Relaxed surfaces of Ba5V5O14 (P-3m1)

Miller indices refer to the conventional cell with roughly a = 5.9 Å, c = 12.3 Å. A slab's termination, or an adsorbate's site, needn't be the most stable one. Unless it was free, the lattice is the bulk crystal's, which may come from another functional.

A (01-11) slab with OH added as an adsorbate (20 Ba, 1 H, 57 O and 20 V atoms, net moment 27 μB), relaxed in r2SCAN+U with the first 27 atoms held:
98
Lattice="11.5464 0 0 -2.8866 13.0772 0 0 0 25.0746" pbc="T T F"
Ba 8.65 12.978 7.23
Ba 0.082 9.914 7.324
Ba 5.688 9.902 7.314
O 2.884 10.187 7.409
O 8.661 10.303 7.394
O 10.268 4.675 7.821
Ba 8.63 6.682 7.799
Ba 2.931 6.754 7.848
O 4.51 4.699 7.856
O 7.077 4.671 7.857
O 1.315 4.757 7.89
O -0.007 7.435 7.958
O 5.772 7.427 7.96
O 6.094 12.344 7.992
O -0.341 12.375 8.001
V 5.803 3.164 8.1
V -0.012 3.252 8.162
O 10.168 1.746 8.334
O 1.375 1.823 8.288
O 4.324 1.849 8.381
O 7.195 1.812 8.382
V 8.631 0.845 8.741
V 2.903 0.882 8.728
V 5.768 5.599 8.907
V 0.027 5.656 8.868
V 2.887 10.324 9.133
V 8.659 10.297 9.144
O 1.475 9.422 9.632
O 7.246 9.384 9.62
O -1.422 9.474 9.636
O 4.36 9.523 9.643
O 2.739 11.856 9.792
O 8.588 11.879 9.751
O 0.002 3.847 9.94
V 5.763 7.936 9.937
V -0.003 7.974 9.931
O 5.772 3.852 9.951
O -1.333 6.44 10.05
O 7.08 6.413 10.105
O 1.32 6.489 10.108
O 4.415 6.474 10.082
Ba 2.909 4.031 10.175
Ba 8.631 4.008 10.183
O 2.896 0.794 10.555
O 8.627 0.77 10.586
Ba 5.754 1.322 10.794
Ba 0.004 1.319 10.877
Ba 0.13 11.205 11.236
Ba 5.939 11.137 11.294
Ba 8.629 7.81 11.697
Ba 2.897 7.879 11.773
O 0.025 8.516 11.993
O 5.681 8.49 11.982
Ba 0.017 5.141 12.406
Ba 5.73 5.165 12.425
O 7.341 2.64 12.493
O 1.491 2.688 12.49
O 9.98 2.716 12.496
O 4.191 2.776 12.493
V 8.645 1.207 12.635
V 2.878 1.258 12.632
O 2.864 5.302 12.599
O 8.731 5.267 12.678
O 2.659 10.449 12.784
O 8.472 10.356 12.77
O 4.367 12.701 12.889
O -1.345 12.763 12.924
O 1.498 12.926 12.905
O 7.193 12.89 12.935
V 8.683 11.936 13.417
V 2.866 11.98 13.432
V 2.841 3.551 13.667
V 8.728 3.553 13.707
V -0.01 8.304 13.731
V 5.721 8.336 13.803
O -1.428 7.37 13.991
O 7.268 7.41 14.017
O 1.377 7.375 14.122
O 4.268 7.352 14.13
V 2.936 5.965 14.451
O -0.264 9.795 14.547
O 2.878 1.744 14.624
O 8.638 1.675 14.551
O 7.271 4.479 14.641
V 8.524 5.889 14.558
Ba 0.038 2.349 14.74
Ba 5.728 2.444 14.747
O 1.57 4.497 14.665
O 4.158 4.534 14.738
O 6.047 9.805 14.725
O 9.87 4.334 14.85
O 2.876 12.121 15.143
O 8.721 11.999 15.22
Ba 0.006 12.356 15.24
Ba 5.761 12.291 15.26
Ba 8.617 9.172 15.389
O 8.763 6.692 16.326
H 9.319 6.12 16.861

A (01-11) slab with OH added as an adsorbate (20 Ba, 1 H, 57 O and 20 V atoms, net moment 27 μB), relaxed in r2SCAN+U with the first 27 atoms held:
98
Lattice="11.5464 0 0 -2.8866 13.0772 0 0 0 25.0746" pbc="T T F"
Ba 8.65 12.978 7.23
Ba 0.082 9.914 7.324
Ba 5.688 9.902 7.314
O 2.884 10.187 7.409
O 8.661 10.303 7.394
O 10.268 4.675 7.821
Ba 8.63 6.682 7.799
Ba 2.931 6.754 7.848
O 4.51 4.699 7.856
O 7.077 4.671 7.857
O 1.315 4.757 7.89
O -0.007 7.435 7.958
O 5.772 7.427 7.96
O 6.094 12.344 7.992
O -0.341 12.375 8.001
V 5.803 3.164 8.1
V -0.012 3.252 8.162
O 10.168 1.746 8.334
O 1.375 1.823 8.288
O 4.324 1.849 8.381
O 7.195 1.812 8.382
V 8.631 0.845 8.741
V 2.903 0.882 8.728
V 5.768 5.599 8.907
V 0.027 5.656 8.868
V 2.887 10.324 9.133
V 8.659 10.297 9.144
O -1.392 9.4 9.63
O 7.18 9.412 9.604
O 1.45 9.468 9.631
O 4.324 9.478 9.654
O 2.838 11.859 9.782
O 8.684 11.886 9.807
O 0.014 3.871 9.939
V 5.752 7.93 9.915
V -0.01 7.974 9.936
O 5.777 3.844 9.95
O -1.313 6.44 10.044
O 7.081 6.426 10.105
O 4.41 6.455 10.092
O 1.322 6.557 10.074
Ba 2.917 4.02 10.174
Ba 8.631 4 10.175
O 2.889 0.798 10.558
O 8.631 0.774 10.587
Ba 5.75 1.302 10.783
Ba 0.014 1.32 10.876
Ba 0.011 11.157 11.248
Ba 5.933 11.174 11.242
Ba 8.657 7.832 11.677
Ba 2.853 7.889 11.777
O 0.042 8.488 11.932
O 5.694 8.492 12.008
Ba 5.747 5.12 12.399
O 7.329 2.641 12.483
O 1.537 2.708 12.487
O 4.219 2.725 12.469
O 9.968 2.721 12.479
Ba -0.019 5.187 12.452
V 8.638 1.224 12.623
V 2.877 1.253 12.639
O 2.868 5.309 12.593
O 8.683 5.259 12.633
O 2.701 10.427 12.833
O 8.408 10.356 12.796
O 4.34 12.724 12.875
O -1.394 12.8 12.944
O 1.46 12.871 12.89
O 7.171 12.903 12.927
V 8.648 11.938 13.419
V 2.857 11.978 13.431
V 2.886 3.548 13.658
V 8.7 3.567 13.69
V 5.715 8.295 13.75
V -0.003 8.337 13.78
O -1.552 7.374 13.964
O 7.147 7.374 14.047
O 1.411 7.337 14.124
O 4.32 7.379 14.125
V 2.81 5.944 14.431
V 8.612 5.932 14.528
O 2.89 1.72 14.613
O 8.63 1.694 14.551
O 7.327 4.467 14.644
O 5.906 9.782 14.574
O -0.411 9.858 14.569
Ba 0.042 2.391 14.744
Ba 5.728 2.435 14.745
O 1.545 4.507 14.689
O 4.141 4.518 14.709
O 9.927 4.388 14.771
O 2.871 12.153 15.138
O 8.619 11.979 15.228
Ba -0.012 12.33 15.25
Ba 5.767 12.331 15.23
Ba 8.647 9.167 15.38
O 8.663 6.691 16.341
H 9.168 6.11 16.914

A (01-11) slab (20 Ba, 56 O and 20 V atoms, net moment 28 μB), relaxed in r2SCAN+U with the first 27 atoms held:
96
Lattice="11.5464 0 0 -2.8866 13.0772 0 0 0 25.0746" pbc="T T F"
Ba 8.65 12.978 7.23
Ba 0.082 9.914 7.324
Ba 5.688 9.902 7.314
O 2.884 10.187 7.409
O 8.661 10.303 7.394
O 10.268 4.675 7.821
Ba 8.63 6.682 7.799
Ba 2.931 6.754 7.848
O 4.51 4.699 7.856
O 7.077 4.671 7.857
O 1.315 4.757 7.89
O -0.007 7.435 7.958
O 5.772 7.427 7.96
O 6.094 12.344 7.992
O -0.341 12.375 8.001
V 5.803 3.164 8.1
V -0.012 3.252 8.162
O 10.168 1.746 8.334
O 1.375 1.823 8.288
O 4.324 1.849 8.381
O 7.195 1.812 8.382
V 8.631 0.845 8.741
V 2.903 0.882 8.728
V 5.768 5.599 8.907
V 0.027 5.656 8.868
V 2.887 10.324 9.133
V 8.659 10.297 9.144
O 1.478 9.416 9.641
O 7.249 9.379 9.626
O -1.421 9.476 9.645
O 4.362 9.527 9.654
O 2.725 11.854 9.792
O 8.579 11.875 9.764
O 0.006 3.853 9.938
O 5.768 3.856 9.949
V 5.767 7.938 9.939
V -0.004 7.971 9.94
O -1.333 6.446 10.04
O 7.082 6.42 10.089
O 1.324 6.49 10.108
O 4.417 6.479 10.086
Ba 2.91 4.039 10.182
Ba 8.634 4.001 10.162
O 8.609 0.735 10.577
O 2.903 0.794 10.554
Ba 5.747 1.316 10.783
Ba 0.006 1.334 10.873
Ba 5.939 11.121 11.301
Ba 0.15 11.189 11.254
Ba 8.635 7.812 11.698
Ba 2.896 7.877 11.789
O 5.731 8.448 12.014
O -0.022 8.454 12.039
O 9.962 2.711 12.446
Ba 0.017 5.139 12.405
Ba 5.739 5.163 12.419
O 7.329 2.612 12.461
O 1.495 2.704 12.495
O 4.194 2.796 12.488
V 8.642 1.192 12.605
V 2.888 1.275 12.623
O 2.873 5.32 12.613
O 8.687 5.274 12.551
O 2.621 10.447 12.783
O 8.493 10.35 12.828
O 4.367 12.677 12.89
O -1.336 12.793 12.903
O 1.503 12.938 12.905
O 7.196 12.89 12.913
V 2.859 11.976 13.434
V 8.702 11.975 13.387
V 8.685 3.568 13.648
V 2.851 3.56 13.678
V -0.017 8.297 13.798
V 5.751 8.326 13.843
O -1.454 7.373 14.178
O 1.386 7.375 14.166
O 4.285 7.367 14.163
O 7.317 7.446 14.156
V 8.651 5.879 14.403
O 8.655 1.681 14.528
V 2.95 5.971 14.466
O 2.898 1.763 14.618
O 7.315 4.46 14.644
O -0.272 9.822 14.568
Ba -0.01 2.398 14.728
Ba 5.763 2.448 14.73
O 9.975 4.418 14.724
O 1.6 4.505 14.681
O 4.18 4.545 14.742
O 6.052 9.83 14.728
O 2.872 12.126 15.146
O 8.722 12.022 15.207
Ba 5.75 12.327 15.246
Ba 0.019 12.398 15.239
Ba 8.621 9.346 15.31

A (01-11) slab with O added as an adsorbate (20 Ba, 57 O and 20 V atoms, net moment 26 μB), relaxed in r2SCAN+U with the first 27 atoms held:
97
Lattice="11.5464 0 0 -2.8866 13.0772 0 0 0 25.0746" pbc="T T F"
Ba 8.65 12.978 7.23
Ba 0.082 9.914 7.324
Ba 5.688 9.902 7.314
O 2.884 10.187 7.409
O 8.661 10.303 7.394
O 10.268 4.675 7.821
Ba 8.63 6.682 7.799
Ba 2.931 6.754 7.848
O 4.51 4.699 7.856
O 7.077 4.671 7.857
O 1.315 4.757 7.89
O -0.007 7.435 7.958
O 5.772 7.427 7.96
O 6.094 12.344 7.992
O -0.341 12.375 8.001
V 5.803 3.164 8.1
V -0.012 3.252 8.162
O 10.168 1.746 8.334
O 1.375 1.823 8.288
O 4.324 1.849 8.381
O 7.195 1.812 8.382
V 8.631 0.845 8.741
V 2.903 0.882 8.728
V 5.768 5.599 8.907
V 0.027 5.656 8.868
V 2.887 10.324 9.133
V 8.659 10.297 9.144
O 1.467 9.436 9.638
O 7.243 9.391 9.618
O -1.425 9.467 9.636
O 4.354 9.513 9.646
O 2.761 11.858 9.788
O 8.606 11.881 9.752
O 0.001 3.844 9.941
O 5.772 3.853 9.948
V 5.771 7.936 9.934
V 0.003 7.975 9.932
Ba 8.628 3.996 10.132
O -1.317 6.434 10.052
O 7.091 6.421 10.081
O 1.337 6.499 10.095
O 4.429 6.468 10.094
Ba 2.911 4.036 10.182
O 2.885 0.795 10.56
O 8.64 0.776 10.587
Ba 5.746 1.314 10.783
Ba 0.007 1.32 10.889
Ba 0.089 11.199 11.246
Ba 5.933 11.133 11.296
Ba 8.633 7.776 11.709
Ba 2.912 7.883 11.778
O 0.018 8.489 12.008
O 5.707 8.475 11.982
Ba -0.005 5.152 12.396
Ba 5.763 5.187 12.418
O 7.313 2.643 12.467
O 1.498 2.705 12.508
O 9.977 2.697 12.535
O 4.193 2.76 12.478
V 2.871 1.268 12.643
O 8.638 5.205 12.556
O 2.857 5.314 12.605
V 8.641 1.216 12.663
O 2.674 10.45 12.79
O 8.517 10.37 12.756
O 4.356 12.713 12.878
O -1.347 12.775 12.934
O 1.485 12.916 12.901
O 7.174 12.876 12.94
V 8.679 11.946 13.428
V 2.86 11.986 13.427
V 8.64 3.602 13.586
V 2.866 3.56 13.665
V -0.001 8.293 13.747
V 5.763 8.301 13.811
O -1.416 7.336 14.033
O 7.315 7.346 13.995
O 4.303 7.345 14.132
O 1.403 7.398 14.139
V 2.941 5.965 14.449
O 8.589 1.682 14.544
O -0.255 9.789 14.546
O 2.895 1.741 14.627
Ba 5.737 2.438 14.747
O 7.421 4.446 14.707
O 1.601 4.52 14.705
O 4.199 4.532 14.705
O 9.939 4.514 14.679
O 6.104 9.79 14.697
Ba 0.013 2.488 14.794
V 8.664 5.944 14.784
O 2.883 12.132 15.136
O 8.725 11.989 15.224
Ba -0.007 12.369 15.248
Ba 5.757 12.289 15.253
Ba 8.627 9.178 15.388
O 8.667 6.655 16.267

A (01-11) slab with O added as an adsorbate (20 Ba, 57 O and 20 V atoms, net moment 26 μB), relaxed in r2SCAN+U with the first 27 atoms held:
97
Lattice="11.5464 0 0 -2.8866 13.0772 0 0 0 25.0746" pbc="T T F"
Ba 8.65 12.978 7.23
Ba 0.082 9.914 7.324
Ba 5.688 9.902 7.314
O 2.884 10.187 7.409
O 8.661 10.303 7.394
O 10.268 4.675 7.821
Ba 8.63 6.682 7.799
Ba 2.931 6.754 7.848
O 4.51 4.699 7.856
O 7.077 4.671 7.857
O 1.315 4.757 7.89
O -0.007 7.435 7.958
O 5.772 7.427 7.96
O 6.094 12.344 7.992
O -0.341 12.375 8.001
V 5.803 3.164 8.1
V -0.012 3.252 8.162
O 10.168 1.746 8.334
O 1.375 1.823 8.288
O 4.324 1.849 8.381
O 7.195 1.812 8.382
V 8.631 0.845 8.741
V 2.903 0.882 8.728
V 5.768 5.599 8.907
V 0.027 5.656 8.868
V 2.887 10.324 9.133
V 8.659 10.297 9.144
O -1.432 9.346 9.627
O 4.262 9.37 9.633
O 7.137 9.478 9.61
O 1.386 9.579 9.647
O 3.1 11.848 9.791
O 8.795 11.871 9.831
O 0.019 3.873 9.943
V 5.764 7.93 9.914
V -0.001 7.983 9.942
O 5.778 3.852 9.952
O -1.281 6.435 10.065
O 4.445 6.431 10.114
O 7.113 6.443 10.079
O 1.349 6.588 10.053
Ba 2.931 4.022 10.196
Ba 8.623 4.004 10.183
O 2.885 0.778 10.558
O 8.652 0.78 10.57
Ba 5.762 1.312 10.783
Ba 0 1.345 10.885
Ba -0.21 11.164 11.229
Ba 5.684 11.18 11.188
Ba 8.662 7.782 11.708
Ba 2.875 7.872 11.776
O 0.069 8.509 11.958
O 5.729 8.5 11.999
Ba 5.796 5.124 12.414
O 1.573 2.737 12.525
O 4.264 2.654 12.502
O 7.326 2.722 12.457
O 10.03 2.703 12.534
Ba -0.033 5.183 12.464
V 2.883 1.219 12.641
V 8.654 1.243 12.637
O 2.879 5.274 12.596
O 8.648 5.269 12.646
O 3.038 10.426 12.78
O 8.694 10.399 12.851
O 1.379 12.712 12.871
O 7.163 12.772 12.931
O 4.283 12.872 12.884
O -1.511 12.865 12.983
V 2.879 11.968 13.396
V 8.617 11.967 13.47
V 8.645 3.542 13.646
V 2.924 3.516 13.675
V 5.753 8.292 13.739
V 0.024 8.341 13.79
O -1.513 7.385 13.98
O 7.166 7.356 14.011
O 1.459 7.333 14.109
O 4.358 7.369 14.119
V 2.803 5.946 14.433
O 2.911 1.72 14.632
O 8.636 1.686 14.613
O 5.992 9.784 14.556
Ba 5.796 2.415 14.744
O 1.59 4.522 14.741
O 4.163 4.491 14.661
O 9.985 4.498 14.729
V 8.726 5.902 14.74
O -0.333 9.827 14.671
Ba 0.008 2.5 14.826
O 7.434 4.427 14.753
O 2.867 12.133 15.119
O 8.573 11.942 15.205
Ba 5.67 12.345 15.249
Ba 0.085 12.322 15.26
Ba 8.683 9.121 15.413
O 8.631 6.672 16.211

A (01-11) slab with O added as an adsorbate (20 Ba, 57 O and 20 V atoms, net moment 26 μB), relaxed in r2SCAN+U with the first 27 atoms held:
97
Lattice="11.5464 0 0 -2.8866 13.0772 0 0 0 25.0746" pbc="T T F"
Ba 8.65 12.978 7.23
Ba 0.082 9.914 7.324
Ba 5.688 9.902 7.314
O 2.884 10.187 7.409
O 8.661 10.303 7.394
O 10.268 4.675 7.821
Ba 8.63 6.682 7.799
Ba 2.931 6.754 7.848
O 4.51 4.699 7.856
O 7.077 4.671 7.857
O 1.315 4.757 7.89
O -0.007 7.435 7.958
O 5.772 7.427 7.96
O 6.094 12.344 7.992
O -0.341 12.375 8.001
V 5.803 3.164 8.1
V -0.012 3.252 8.162
O 10.168 1.746 8.334
O 1.375 1.823 8.288
O 4.324 1.849 8.381
O 7.195 1.812 8.382
V 8.631 0.845 8.741
V 2.903 0.882 8.728
V 5.768 5.599 8.907
V 0.027 5.656 8.868
V 2.887 10.324 9.133
V 8.659 10.297 9.144
O -1.4 9.406 9.634
O 7.191 9.408 9.601
O 1.449 9.471 9.634
O 4.327 9.479 9.654
O 2.845 11.86 9.781
O 8.668 11.89 9.79
O 5.774 3.846 9.948
O 0.01 3.864 9.941
V 5.758 7.932 9.914
V -0.012 7.976 9.939
O -1.312 6.433 10.046
Ba 8.628 3.995 10.143
O 7.085 6.428 10.089
O 4.417 6.457 10.099
O 1.326 6.552 10.072
Ba 2.912 4.024 10.178
O 2.884 0.798 10.56
O 8.644 0.788 10.588
Ba 5.743 1.3 10.777
Ba 0.014 1.322 10.884
Ba 5.944 11.18 11.232
Ba 0.012 11.142 11.274
Ba 8.665 7.793 11.698
Ba 2.857 7.891 11.778
O 0.052 8.473 11.952
O 5.72 8.492 12.004
Ba 5.75 5.134 12.388
Ba -0.027 5.207 12.441
O 7.303 2.642 12.472
O 1.528 2.708 12.501
O 4.211 2.728 12.464
O 9.969 2.711 12.532
V 8.638 1.223 12.646
V 2.874 1.257 12.642
O 8.6 5.219 12.577
O 2.864 5.312 12.595
O 2.68 10.431 12.839
O 8.433 10.368 12.779
O 4.345 12.715 12.866
O 1.466 12.884 12.889
O 7.167 12.898 12.926
O -1.379 12.791 12.951
V 8.65 11.945 13.425
V 2.856 11.983 13.429
V 8.611 3.597 13.602
V 2.886 3.551 13.661
V 5.755 8.275 13.742
V 0.022 8.333 13.803
O -1.53 7.347 13.975
O 7.177 7.334 14.015
O 1.446 7.347 14.141
O 4.351 7.37 14.114
V 2.839 5.948 14.431
O 8.585 1.682 14.544
O 2.904 1.724 14.615
O 5.955 9.755 14.579
O -0.403 9.853 14.583
O 7.444 4.418 14.726
O 1.574 4.513 14.705
O 4.176 4.522 14.694
O 9.973 4.523 14.674
Ba 5.714 2.422 14.755
Ba 0.006 2.472 14.773
V 8.74 5.948 14.758
O 2.876 12.161 15.135
O 8.623 11.989 15.228
Ba 5.762 12.324 15.232
Ba -0.019 12.34 15.259
Ba 8.654 9.175 15.372
O 8.635 6.663 16.239

A (01-11) slab with O2H added as an adsorbate (20 Ba, 1 H, 58 O and 20 V atoms, net moment 27 μB), relaxed in r2SCAN+U with the first 27 atoms held:
99
Lattice="11.5464 0 0 -2.8866 13.0772 0 0 0 25.0746" pbc="T T F"
Ba 8.65 12.978 7.23
Ba 0.082 9.914 7.324
Ba 5.688 9.902 7.314
O 2.884 10.187 7.409
O 8.661 10.303 7.394
O 10.268 4.675 7.821
Ba 8.63 6.682 7.799
Ba 2.931 6.754 7.848
O 4.51 4.699 7.856
O 7.077 4.671 7.857
O 1.315 4.757 7.89
O -0.007 7.435 7.958
O 5.772 7.427 7.96
O 6.094 12.344 7.992
O -0.341 12.375 8.001
V 5.803 3.164 8.1
V -0.012 3.252 8.162
O 10.168 1.746 8.334
O 1.375 1.823 8.288
O 4.324 1.849 8.381
O 7.195 1.812 8.382
V 8.631 0.845 8.741
V 2.903 0.882 8.728
V 5.768 5.599 8.907
V 0.027 5.656 8.868
V 2.887 10.324 9.133
V 8.659 10.297 9.144
O 1.476 9.421 9.635
O 7.246 9.383 9.618
O -1.421 9.473 9.636
O 4.361 9.527 9.648
O 8.588 11.881 9.746
O 2.731 11.855 9.791
O 0.003 3.846 9.942
V 5.771 7.938 9.933
V 0.004 7.973 9.93
O 5.772 3.853 9.951
O -1.327 6.44 10.055
O 7.087 6.419 10.088
O 1.33 6.492 10.1
O 4.422 6.474 10.089
Ba 2.909 4.036 10.174
Ba 8.626 4.001 10.171
O 2.883 0.798 10.562
O 8.635 0.757 10.582
Ba 5.748 1.312 10.783
Ba 0.002 1.318 10.885
Ba 5.957 11.125 11.314
Ba 0.116 11.2 11.251
Ba 8.623 7.817 11.682
Ba 2.912 7.885 11.775
O 0.027 8.5 11.99
O 5.711 8.479 11.983
Ba -0.011 5.137 12.402
Ba 5.74 5.174 12.429
O 7.301 2.583 12.497
O 1.484 2.697 12.509
O 9.945 2.722 12.498
O 4.171 2.769 12.471
V 8.652 1.208 12.631
V 2.865 1.269 12.642
O 8.621 5.238 12.613
O 2.841 5.32 12.606
O 8.505 10.38 12.724
O 2.65 10.455 12.804
O 4.378 12.691 12.899
O -1.332 12.759 12.942
O 1.506 12.938 12.907
O 7.203 12.898 12.947
V 8.685 11.933 13.434
V 2.868 11.988 13.439
V 2.845 3.562 13.666
V 8.61 3.553 13.685
V -0.004 8.315 13.729
V 5.75 8.317 13.818
O 7.279 7.336 14.044
O -1.433 7.374 14.005
O 1.389 7.405 14.138
O 4.304 7.351 14.135
V 2.918 5.962 14.448
V 8.641 5.917 14.512
O -0.26 9.817 14.512
O 2.88 1.738 14.625
O 8.663 1.719 14.565
O 6.096 9.825 14.648
O 7.317 4.389 14.662
O 1.579 4.527 14.708
O 4.171 4.532 14.708
O 9.953 4.52 14.72
Ba 0 2.45 14.778
Ba 5.686 2.41 14.752
O 2.883 12.136 15.147
O 8.722 11.982 15.228
Ba 5.775 12.31 15.26
Ba -0.009 12.364 15.258
Ba 8.658 9.136 15.445
H -1.007 6.431 16.37
O 8.632 6.647 16.38
O 9.969 7.049 16.853

A (01-11) slab with O2H added as an adsorbate (20 Ba, 1 H, 58 O and 20 V atoms, net moment 27 μB), relaxed in r2SCAN+U with the first 27 atoms held:
99
Lattice="11.5464 0 0 -2.8866 13.0772 0 0 0 25.0746" pbc="T T F"
Ba 8.65 12.978 7.23
Ba 0.082 9.914 7.324
Ba 5.688 9.902 7.314
O 2.884 10.187 7.409
O 8.661 10.303 7.394
O 10.268 4.675 7.821
Ba 8.63 6.682 7.799
Ba 2.931 6.754 7.848
O 4.51 4.699 7.856
O 7.077 4.671 7.857
O 1.315 4.757 7.89
O -0.007 7.435 7.958
O 5.772 7.427 7.96
O 6.094 12.344 7.992
O -0.341 12.375 8.001
V 5.803 3.164 8.1
V -0.012 3.252 8.162
O 10.168 1.746 8.334
O 1.375 1.823 8.288
O 4.324 1.849 8.381
O 7.195 1.812 8.382
V 8.631 0.845 8.741
V 2.903 0.882 8.728
V 5.768 5.599 8.907
V 0.027 5.656 8.868
V 2.887 10.324 9.133
V 8.659 10.297 9.144
O 1.471 9.426 9.632
O 7.245 9.388 9.621
O -1.427 9.468 9.635
O 4.358 9.518 9.64
O 2.747 11.855 9.798
O 8.599 11.879 9.754
O 0.003 3.848 9.941
V 5.763 7.935 9.937
V -0.002 7.974 9.93
O 5.774 3.851 9.951
O -1.328 6.435 10.054
O 7.083 6.415 10.105
O 1.326 6.493 10.103
O 4.418 6.471 10.085
Ba 2.91 4.035 10.176
Ba 8.629 4.008 10.185
O 2.895 0.793 10.555
O 8.623 0.766 10.585
Ba 5.752 1.32 10.788
Ba 0.005 1.322 10.878
Ba 0.127 11.205 11.24
Ba 5.931 11.142 11.286
Ba 8.638 7.818 11.689
Ba 2.896 7.878 11.771
O 0.027 8.517 11.994
O 5.675 8.498 11.975
Ba 0.012 5.137 12.416
Ba 5.736 5.156 12.434
O 7.337 2.635 12.488
O 1.491 2.691 12.493
O 9.97 2.716 12.482
O 4.191 2.776 12.487
V 8.645 1.208 12.625
V 2.877 1.26 12.631
O 2.866 5.302 12.599
O 8.697 5.278 12.703
O 2.652 10.447 12.79
O 8.478 10.357 12.777
O 4.367 12.699 12.891
O -1.351 12.771 12.925
O 1.497 12.928 12.903
O 7.191 12.891 12.929
V 8.682 11.941 13.415
V 2.864 11.98 13.434
V 8.716 3.543 13.724
V 2.844 3.552 13.667
V -0.002 8.312 13.734
V 5.729 8.338 13.793
O -1.424 7.384 14.001
O 7.29 7.426 13.978
O 4.283 7.345 14.123
O 1.386 7.38 14.118
V 2.943 5.964 14.449
O 8.643 1.674 14.548
O -0.254 9.807 14.543
O 2.882 1.746 14.624
V 8.523 5.914 14.553
Ba 0.041 2.355 14.746
Ba 5.718 2.408 14.727
O 7.287 4.429 14.694
O 1.581 4.499 14.669
O 4.169 4.532 14.733
O 6.052 9.804 14.715
O 9.898 4.333 14.801
O 2.873 12.131 15.145
O 8.718 11.994 15.219
Ba 0.006 12.357 15.245
Ba 5.758 12.289 15.255
Ba 8.621 9.186 15.384
O 9.064 6.662 16.333
O 7.633 6.542 16.635
H 7.549 5.606 16.874

A (01-11) slab with O2H added as an adsorbate (20 Ba, 1 H, 58 O and 20 V atoms, net moment 27 μB), relaxed in r2SCAN+U with the first 27 atoms held:
99
Lattice="11.5464 0 0 -2.8866 13.0772 0 0 0 25.0746" pbc="T T F"
Ba 8.65 12.978 7.23
Ba 0.082 9.914 7.324
Ba 5.688 9.902 7.314
O 2.884 10.187 7.409
O 8.661 10.303 7.394
O 10.268 4.675 7.821
Ba 8.63 6.682 7.799
Ba 2.931 6.754 7.848
O 4.51 4.699 7.856
O 7.077 4.671 7.857
O 1.315 4.757 7.89
O -0.007 7.435 7.958
O 5.772 7.427 7.96
O 6.094 12.344 7.992
O -0.341 12.375 8.001
V 5.803 3.164 8.1
V -0.012 3.252 8.162
O 10.168 1.746 8.334
O 1.375 1.823 8.288
O 4.324 1.849 8.381
O 7.195 1.812 8.382
V 8.631 0.845 8.741
V 2.903 0.882 8.728
V 5.768 5.599 8.907
V 0.027 5.656 8.868
V 2.887 10.324 9.133
V 8.659 10.297 9.144
O -1.401 9.404 9.632
O 7.189 9.409 9.606
O 1.446 9.473 9.638
O 4.324 9.474 9.649
O 2.855 11.861 9.78
O 8.675 11.887 9.793
O 0.014 3.868 9.94
V 5.75 7.931 9.913
V -0.015 7.975 9.935
O 5.776 3.845 9.95
O -1.318 6.437 10.04
O 7.081 6.429 10.103
O 4.409 6.457 10.091
O 1.321 6.551 10.078
Ba 2.918 4.021 10.174
Ba 8.636 3.997 10.168
O 2.89 0.796 10.56
O 8.628 0.778 10.587
Ba 5.751 1.303 10.786
Ba 0.017 1.317 10.879
Ba 5.923 11.179 11.241
Ba 0.006 11.147 11.275
Ba 8.667 7.833 11.671
Ba 2.845 7.889 11.776
O 0.015 8.471 11.95
O 5.686 8.497 11.988
Ba 5.756 5.119 12.395
Ba -0.008 5.18 12.44
O 1.541 2.71 12.49
O 4.22 2.729 12.474
O 7.327 2.653 12.494
O 9.978 2.702 12.478
V 8.64 1.224 12.63
V 2.879 1.257 12.642
O 8.684 5.25 12.609
O 2.878 5.315 12.597
O 2.696 10.432 12.819
O 8.422 10.361 12.779
O 4.336 12.73 12.877
O 1.457 12.873 12.892
O 7.163 12.895 12.928
O -1.396 12.802 12.954
V 8.642 11.935 13.427
V 2.854 11.979 13.43
V 2.892 3.554 13.665
V 8.707 3.569 13.677
V 5.724 8.301 13.726
V -0.015 8.33 13.796
O -1.547 7.348 14.039
O 7.161 7.374 14.001
O 1.411 7.344 14.13
O 4.336 7.382 14.127
V 2.816 5.95 14.433
V 8.633 5.935 14.507
O 5.918 9.793 14.537
O 2.9 1.723 14.614
O 8.623 1.696 14.554
O -0.407 9.863 14.553
O 9.944 4.386 14.727
O 1.552 4.511 14.685
O 4.152 4.531 14.723
O 7.328 4.509 14.672
Ba 0.045 2.397 14.753
Ba 5.738 2.454 14.763
O 2.868 12.139 15.137
O 8.61 11.983 15.23
Ba 5.759 12.334 15.24
Ba -0.013 12.333 15.258
Ba 8.608 9.155 15.424
H 6.691 6.479 16.35
O 8.608 6.645 16.37
O 7.278 7.089 16.828
